Relaxed crystal structures

KGe2Te2 (P-3m1), relaxed in r2SCAN+rVV10:
{"group": "P-3m1", "cell": {"a": 4.242, "c": 10.495}, "sites": [["K", "1a", 0, 0, 0], ["Te", "2d", "1/3", "2/3", 0.2256], ["Ge", "2d", "1/3", "2/3", 0.4636]]}

BaGe2Te2 (P-3m1), relaxed in r2SCAN+rVV10:
{"group": "P-3m1", "cell": {"a": 4.552, "c": 9.969}, "sites": [["Ba", "1a", 0, 0, 0], ["Te", "2d", "1/3", "2/3", 0.2123], ["Ge", "2d", "1/3", "2/3", 0.4712]]}

PbGeTe3 (R-3), relaxed in r2SCAN+rVV10:
{"group": "R-3", "cell": {"a": 7.289, "c": 21.214}, "sites": [["Pb", "6c", 0, 0, 0.3329], ["Ge", "6c", 0, 0, 0.0581], ["Te", "18f", 0.0013, 0.3363, 0.0976]]}

PbGeTe3 (P21/c), relaxed in r2SCAN+rVV10:
{"group": "P2_1/n", "cell": {"a": 11.239, "b": 7.873, "c": 7.465, "beta": 93.36}, "sites": [["Pb", "4e", 0.1942, 0.3849, 0.9663], ["Ge", "4e", 0.0508, 0.3887, 0.4144], ["Te", "4e", 0.2591, 0.4989, 0.3469], ["Te", "4e", 0.9354, 0.2758, 0.1281], ["Te", "4e", 0.067, 0.1123, 0.6211]]}

SrGeTe3 (R-3), relaxed in r2SCAN+rVV10:
{"group": "R-3", "cell": {"a": 7.78, "c": 19.953}, "sites": [["Sr", "6c", 0, 0, 0.3114], ["Ge", "6c", 0, 0, 0.0633], ["Te", "18f", 0.051, 0.3402, 0.0984]]}

PbGeTe3 (P-31m), relaxed in r2SCAN+rVV10:
{"group": "P-31m", "cell": {"a": 7.289, "c": 7.1}, "sites": [["Pb", "2c", "1/3", "2/3", 0], ["Ge", "2e", 0, 0, 0.1731], ["Te", "6k", 0.3356, 0, 0.2905]]}
